Relaxed structures from a DFT study of these cases:
- the reaction N-H* + HfCl4 → N-HfCl3* + HCl at a full inhibitor layer of butanal (bound by butanal → C4H8O*; 0.9 per nm²) on amorphous Si3N4 with 4.3 NH2 and 4.3 NH per nm²
- HfCl4 adsorbed on a full inhibitor layer of butanal (bound by butanal → C4H8O*; 0.9 per nm²) on amorphous Si3N4 with 4.3 NH2 and 4.3 NH per nm²

They can include metastable forms and reference structures, such as a clean host or a free molecule. Learned potentials proposed many of the starting structures, and made any amorphous part.

A slab (C4Cl4H36HfN46OSi31), relaxed in r2SCAN+rVV10 with the first 39 atoms held:
123
Lattice="10.7284 0 0 0.5929 10.8538 0 0 0 27.5" pbc="T T F"
H 2.188 4.547 6
H 5.754 2.33 6.18
H 10.494 4.261 6.169
H 3.997 7.335 6.398
H 6.981 8.052 6.417
H 3.483 2.948 6.589
H 6.258 10.457 6.727
H 5.228 4.859 6.786
Si 1.007 4.577 6.898
H 1.956 8.568 7.009
H 10.335 1.802 7.178
N 3.734 6.919 7.282
Si 5.192 1.868 7.478
N 3.711 2.662 7.536
N 8.811 6.255 7.483
H 2.967 10.382 7.474
N 5.474 0.144 7.553
H 8.732 0.884 7.605
H 11.187 8.916 7.608
N 0.959 6.191 7.706
Si 7.428 7.49 7.714
N 8.138 0.096 7.828
Si 4.791 5.75 7.882
Si 2.231 7.385 7.867
N 10.335 8.554 8.019
N 1.193 3.546 8.275
Si 10.277 6.88 8.401
N 3.258 10.443 8.433
Si 10.619 2.415 8.501
N 6.178 6.616 8.522
Si 6.697 0.455 8.707
N 6.376 2.136 8.839
Si 2.889 3.427 8.774
Si 9.291 9.658 8.783
Si 8.696 4.95 8.914
N 7.897 8.588 8.904
N 9.094 3.269 8.985
N 3.942 4.813 9.137
N 2.371 7.853 9.543
Si 2.259 0.807 9.61
N 0.542 1.147 9.57
Si 3.456 9.274 9.66
Si 7.491 3.033 9.844
N 9.778 5.982 9.782
N 7.276 4.751 9.898
N 3.079 2.269 9.999
Si 6.628 8.932 10.02
N 4.972 8.678 10.061
Si 6.405 6.198 10.215
N 7.121 10.534 10.334
N 9.694 10.496 10.301
Si 3.909 5.065 10.826
N 3.394 10.581 10.814
Si 10.57 0.245 10.929
Si 1.99 7.07 11.105
N 4.987 6.273 11.185
N 6.94 7.641 11.175
N 2.295 5.335 11.287
Si 10.039 5.757 11.43
N 7.764 2.467 11.462
Si 8.462 10.33 11.471
Si 3.625 2.438 11.638
N 4.629 3.77 11.622
Si 4.726 7.913 11.644
N 0.393 7.056 11.717
N 1.03 9.698 11.698
N 10.5 4.123 11.773
N 3.051 7.994 12.143
N 4.691 1.223 12.244
N 10.443 1.372 12.272
Si 9.414 2.787 12.26
N 8.99 8.855 12.313
Si 4.242 10.716 12.309
Si 1.416 4.245 12.381
Si 10.668 8.584 12.354
Si 6.412 1.742 12.534
H 5.033 4.024 12.521
N 8.729 6.045 12.514
Si 7.954 7.534 12.536
N 2.186 2.695 12.587
N 7.289 0.3 12.827
N 5.18 9.256 12.823
H 6.145 9.599 12.756
Si 2.156 9.22 13.133
H 8.515 5.286 13.154
Si 1.212 1.391 13.268
N 2.86 10.838 13.36
N 6.21 2.801 13.842
O 0.718 8.629 13.82
H 8.088 10.828 13.759
N 9.048 3.306 13.881
N 1.253 4.878 13.988
H 0.919 5.836 14.03
H 6.919 3.453 14.132
N 7.224 7.69 14.177
H 9.834 3.811 14.285
Cl 4.724 6.171 14.377
H 5.493 2.634 14.53
H 8.692 2.623 14.538
H 2.087 4.806 14.559
H 7.164 6.758 14.587
H 7.918 8.202 14.727
H 2.724 7.603 14.848
N 2.993 8.587 14.828
N 0.754 1.57 14.91
Hf 5.211 8.53 15.065
H 0.161 2.334 15.187
H 1.534 1.499 15.552
Cl 6.705 10.398 15.564
H 1.637 9.994 15.667
H 0.741 7.02 15.838
H 10.142 9.137 15.881
C 2.377 9.252 15.964
H 9.214 7.813 16.602
Cl 3.76 10.312 16.632
C 10.104 8.435 16.716
C 0.629 7.57 16.775
C 1.91 8.35 17.087
Cl 5.758 7.557 17.173
H 2.725 7.664 17.337
H 0.516 6.819 17.562
H 9.974 9.006 17.638
H 1.738 8.974 17.968
